Relaxed structures: I-42d ZnSiAs2(110) on I-42d CuInS2(110)

1 cell of ZnSiAs2(110) on 1 of CuInS2(110), with [1-11] along [1-11]; the film is strained by +1.8% and −1.7% in the plane and −0.3% along its normal. The learned potential PET-MAD placed the film on the substrate, for up to three pairs of terminations. DFT then relaxed up to 6 Å on each side of the interface, with the rest of the substrate held and the rest of the film rigid, and the same atoms of each slab alone.

The interface (24 As, 12 Cu, 12 In, 24 S, 12 Si and 12 Zn atoms), relaxed in r2SCAN+rVV10:
96
Lattice="6.7768 0 0 -2.3177 6.3681 0 0 0 60.48" pbc="T T F"
S 1.046 3.769 7.468
S 5.702 0.843 7.592
In 1.35 5.997 8.2
Cu -0.854 2.984 8.268
Cu 2.058 3.312 9.45
S 4.342 3.916 9.537
In 0.067 0.03 9.617
S 2.329 0.976 9.757
S 1.138 4.064 11.442
In 5.593 3.179 11.552
Cu 1.089 6.367 11.551
S 5.591 0.704 11.677
S 2.187 0.704 13.388
Cu 0 0 13.501
In 2.23 3.184 13.501
S 4.546 4.072 13.614
S 5.705 0.888 15.332
In 3.388 0 15.445
Cu -1.159 3.184 15.445
S 1.028 3.888 15.557
S 4.416 3.888 17.275
In 0 0 17.388
Cu 2.23 3.184 17.388
S 2.316 0.888 17.501
S 1.157 4.072 19.219
Cu 3.388 0 19.332
In -1.159 3.184 19.332
S 5.575 0.704 19.444
S 2.187 0.704 21.162
Cu 0 0 21.275
In 2.23 3.184 21.275
S 4.546 4.072 21.388
S 5.705 0.888 23.106
In 3.388 0 23.219
Cu -1.159 3.184 23.219
S 1.028 3.888 23.331
S 4.405 3.893 25.024
Cu 2.237 3.154 25.139
In 0.005 0.004 25.16
S 2.331 0.872 25.308
S 1.152 4.079 26.933
In -1.15 3.182 27.056
Cu 3.383 0.005 27.188
S 5.592 0.716 27.22
S 4.475 4.15 29.033
Cu -0.002 0.09 29.108
S 2.241 0.752 29.067
In 2.132 3.305 29.079
As 5.459 0.902 30.918
Si 3.204 0.153 30.968
Zn 5.388 3.328 31.058
As 0.842 4.211 31.084
As 2.002 0.979 32.846
Si 6.534 0.224 32.913
Zn 1.992 3.396 33.036
As 4.256 4.229 33.01
Zn 3.144 0.236 34.89
As 5.442 1.04 34.854
Si 5.374 3.396 34.92
As 0.819 4.171 34.997
As 4.221 4.157 36.836
Zn 6.533 0.219 36.882
As 2.043 1.045 36.931
Si 1.987 3.4 36.887
As 0.881 4.23 38.806
Si 3.145 0.218 38.855
As 5.381 0.971 38.903
Zn 5.374 3.401 38.853
Si 6.534 0.216 40.828
As 1.991 0.973 40.777
Zn 1.986 3.403 40.823
As 4.272 4.229 40.872
As 5.429 1.046 42.747
Zn 3.145 0.217 42.794
Si 5.375 3.402 42.796
As 0.834 4.155 42.844
As 4.221 4.157 44.718
Zn 6.533 0.219 44.764
As 2.043 1.045 44.813
Si 1.987 3.4 44.769
Si 3.145 0.218 46.737
Zn 5.374 3.401 46.735
As 0.881 4.23 46.688
As 5.381 0.971 46.784
Si 6.529 0.201 48.693
As 1.99 0.973 48.681
Zn 2.003 3.414 48.688
As 4.3 4.21 48.745
As 5.396 1.036 50.595
Si 5.42 3.399 50.699
As 0.875 4.199 50.739
Zn 3.077 0.293 50.8
Zn 0.098 0.051 52.202
Si 2.3 3.033 52.182
As 4.354 4.017 52.715
As 2.154 0.962 53.025

The strained slab of I-42d ZnSiAs2(110) alone (24 As, 12 Si and 12 Zn atoms), relaxed in r2SCAN+rVV10:
48
Lattice="6.7768 0 0 -2.3177 6.3681 0 0 0 35.84" pbc="T T F"
As 1.005 4.148 6.684
As 5.504 0.814 7.028
Zn -1.037 3.215 7.523
Si 1.123 6.209 7.565
Zn 1.93 3.496 8.928
Si 6.575 0.209 9.035
As 2.018 1.027 8.984
As 4.257 4.219 9.129
Zn 3.172 0.232 11.033
As 5.465 1.03 10.975
Si 5.373 3.386 11.041
As 0.833 4.153 11.053
As 4.226 4.16 12.945
Zn 6.539 0.222 12.991
As 2.048 1.048 13.04
Si 1.992 3.403 12.996
As 0.887 4.233 14.915
Si 3.151 0.221 14.964
As 5.387 0.974 15.011
Zn 5.38 3.404 14.962
Si 6.54 0.219 16.937
As 1.997 0.976 16.886
Zn 1.991 3.406 16.932
As 4.278 4.232 16.981
Zn 3.15 0.22 18.903
As 5.434 1.049 18.856
Si 5.38 3.405 18.905
As 0.839 4.158 18.952
As 4.226 4.16 20.826
Zn 6.539 0.222 20.873
As 2.048 1.048 20.922
Si 1.992 3.403 20.878
Si 3.151 0.221 22.846
Zn 5.38 3.404 22.844
As 0.887 4.233 22.797
As 5.387 0.974 22.893
Si 6.535 0.204 24.802
As 1.995 0.976 24.79
Zn 2.009 3.418 24.797
As 4.305 4.213 24.854
As 5.402 1.039 26.704
Si 5.425 3.402 26.808
As 0.881 4.202 26.848
Zn 3.082 0.296 26.909
Zn 0.103 0.054 28.311
Si 2.306 3.036 28.291
As 4.359 4.02 28.824
As 2.159 0.965 29.134
